Relaxed surfaces of TaO (Pm-3m)

Miller indices refer to the conventional cell with roughly a = 4.2 Å. A slab's termination, or an adsorbate's site, needn't be the most stable one. Unless it was free, the lattice is the bulk crystal's, which may come from another functional.

A (100) slab (12 O and 12 Ta atoms), relaxed in r2SCAN with the first 12 atoms held:
24
Lattice="4.2081 0 0 0 4.2081 0 0 0 29.6285" pbc="T T F"
O 0 0 11.658
Ta 2.104 0 11.658
Ta 0 2.104 11.658
O 2.104 0 13.762
O 0 2.104 13.762
Ta 2.104 2.104 13.762
O 0 0 15.866
Ta 2.104 0 15.866
Ta 0 2.104 15.866
O 2.104 0 17.97
O 0 2.104 17.97
Ta 2.104 2.104 17.97
O 0 0 7.19
Ta 2.104 0 7.502
Ta 0 2.104 7.502
Ta 2.104 2.104 9.442
O 2.104 0 9.55
O 0 2.104 9.55
O 0 0 20.001
Ta 2.104 0 20.139
Ta 0 2.104 20.139
Ta 2.104 2.104 22.039
O 2.104 0 22.176
O 0 2.104 22.176

A (310) slab (48 O and 48 Ta atoms), relaxed in r2SCAN:
96
Lattice="8.4163 0 0 0 13.3073 0 0 0 25.5459" pbc="T T F"
O 8.366 4.164 7.185
O 2.099 13.117 7.52
Ta 0.006 6.06 7.798
O 4.2 4.376 7.883
O 4.251 11.245 8.132
O 8.378 11.225 8.117
Ta 2.107 4.502 8.247
Ta 6.282 4.578 8.248
Ta 2.115 11.294 8.23
Ta 6.319 11.185 8.293
Ta 8.359 2.902 8.802
O 2.131 9.266 8.773
O 6.287 9.252 8.808
Ta 4.261 2.651 8.931
Ta 2.093 0.606 9.267
O 8.403 0.75 9.349
O 4.223 0.644 9.401
O 0.007 7.318 9.384
Ta 6.346 0.659 9.526
Ta 2.183 7.381 9.459
O 4.219 7.376 9.476
Ta 6.256 7.351 9.489
Ta 0.01 11.972 10.032
Ta 4.196 11.969 10.047
O 2.308 5.316 10.11
O 6.103 5.329 10.15
Ta 2.108 9.983 10.737
Ta 2.091 3.312 10.762
O 4.202 3.268 10.844
Ta 6.309 3.338 10.767
O 8.407 3.271 10.825
O 0.006 9.994 10.833
Ta 6.314 9.992 10.774
O 4.21 10.006 10.87
O 2.104 1.346 11.424
Ta 0.006 7.959 11.385
O 6.308 1.342 11.482
Ta 4.203 7.978 11.453
Ta 2.115 6.009 12.043
Ta 2.112 12.67 12.042
O 0.002 5.977 12.076
Ta 6.305 6.026 12.092
O 0.007 12.644 12.073
Ta 6.31 12.627 12.091
O 4.21 12.663 12.12
O 4.206 5.992 12.155
Ta 0.001 3.99 12.748
Ta 4.209 3.994 12.798
O 6.313 10.634 12.781
O 2.105 10.657 12.765
O 8.414 1.993 13.391
O 0.001 8.629 13.426
Ta 2.096 1.958 13.454
O 4.21 2.007 13.47
Ta 6.323 1.976 13.503
O 4.215 8.648 13.473
Ta 6.32 8.621 13.504
Ta 2.102 8.664 13.455
Ta 8.412 0.006 14.092
O 2.099 6.642 14.064
O 6.312 6.638 14.121
Ta 4.214 0.026 14.16
O 4.199 4.714 14.721
O 8.41 4.716 14.702
O 0.002 11.285 14.676
O 4.214 11.298 14.713
Ta 2.101 4.646 14.779
Ta 6.299 4.673 14.784
Ta 2.106 11.3 14.772
Ta 6.316 11.309 14.809
O 1.895 2.655 15.396
O 6.516 2.669 15.435
Ta 4.218 9.319 15.514
Ta 8.404 9.323 15.499
Ta 2.138 7.325 16.02
O 0.011 0.609 16.07
Ta 2.047 0.634 16.057
Ta 6.391 0.603 16.087
O 0.015 7.341 16.145
O 4.215 0.666 16.162
O 4.195 7.234 16.197
Ta 6.301 7.378 16.278
Ta 0.053 5.333 16.615
Ta 4.151 5.082 16.743
O 2.079 12.039 16.738
O 6.339 12.026 16.773
Ta 2.074 3.406 17.298
Ta 6.315 3.483 17.299
Ta 6.323 9.998 17.315
Ta 2.111 10.107 17.253
O 0.043 10.046 17.414
O 4.169 10.067 17.429
Ta 4.214 1.924 17.748
O 8.408 3.608 17.663
O 6.307 8.175 18.026
O 4.158 3.821 18.361

A (221) slab (48 O and 48 Ta atoms), relaxed in r2SCAN:
96
Lattice="5.9512 0 0 0 17.8537 0 0 0 26.1217" pbc="T T F"
O 0.059 0.348 7.392
O 3.034 9.604 7.391
Ta 3.034 3.818 7.545
Ta 1.55 1.57 8.171
Ta 4.518 1.57 8.171
O 0.058 5.802 8.293
Ta 1.476 10.501 8.339
Ta 4.593 10.502 8.339
O 3.034 14.739 8.327
O 1.582 12.4 8.902
O 4.486 12.4 8.902
Ta 0.059 16.931 8.897
O 1.655 3.515 8.962
O 4.414 3.515 8.962
Ta 3.034 8.164 8.967
Ta 1.554 5.537 9.485
Ta 4.514 5.537 9.485
O 3.034 1.124 9.611
Ta 1.598 14.339 9.556
Ta 4.47 14.339 9.556
O 0.059 10.142 9.76
Ta 0.059 2.891 10.178
O 1.558 7.45 10.303
O 4.51 7.45 10.303
Ta 3.034 11.889 10.338
O 1.519 16.314 10.297
O 4.549 16.314 10.297
Ta 1.484 0.495 10.84
Ta 4.584 0.495 10.84
O 3.034 5.005 10.944
Ta 1.586 9.453 10.971
Ta 4.482 9.453 10.971
O 0.058 13.843 10.983
O 1.538 2.487 11.614
O 4.531 2.487 11.615
Ta 3.034 15.813 11.616
Ta 0.059 6.957 11.663
O 1.557 11.407 11.755
O 4.511 11.407 11.755
Ta 1.56 4.48 12.303
Ta 4.508 4.48 12.303
O 0.058 17.843 12.323
O 3.034 8.955 12.428
Ta 1.551 13.409 12.359
Ta 4.518 13.409 12.359
Ta 3.034 1.986 12.982
O 1.546 6.447 13.061
O 4.522 6.447 13.061
Ta 0.059 10.909 13.14
O 1.546 15.374 13.061
O 4.522 15.374 13.061
O 0.059 3.939 13.694
Ta 1.533 8.414 13.818
Ta 4.535 8.414 13.818
O 3.034 12.905 13.798
Ta 1.542 17.339 13.763
Ta 4.526 17.339 13.763
O 1.536 1.487 14.367
O 4.532 1.487 14.367
Ta 3.034 5.937 14.458
O 1.555 10.407 14.507
O 4.513 10.407 14.507
Ta 0.058 14.935 14.506
O 3.034 16.905 15.139
Ta 1.507 3.441 15.151
Ta 4.562 3.441 15.151
O 0.059 7.889 15.178
Ta 1.609 12.4 15.282
Ta 4.46 12.4 15.282
Ta 0.058 1.005 15.784
O 1.535 5.445 15.818
O 4.534 5.445 15.819
O 1.574 14.434 15.825
O 4.494 14.434 15.825
Ta 3.034 10.003 15.944
O 3.034 2.753 16.362
O 0.059 11.77 16.511
Ta 1.539 7.358 16.637
Ta 4.53 7.358 16.637
Ta 1.494 16.409 16.566
Ta 4.574 16.409 16.566
O 1.511 0.494 17.22
O 4.557 0.494 17.22
Ta 0.059 4.731 17.155
O 1.438 9.379 17.16
O 4.63 9.379 17.16
Ta 3.034 13.817 17.225
Ta 1.617 2.392 17.783
Ta 4.451 2.393 17.783
O 3.034 7.093 17.829
O 0.058 16.009 17.795
Ta 1.543 11.324 17.95
Ta 4.526 11.324 17.95
Ta 0.059 9.076 18.576
O 0.059 3.291 18.731
O 3.034 12.547 18.73
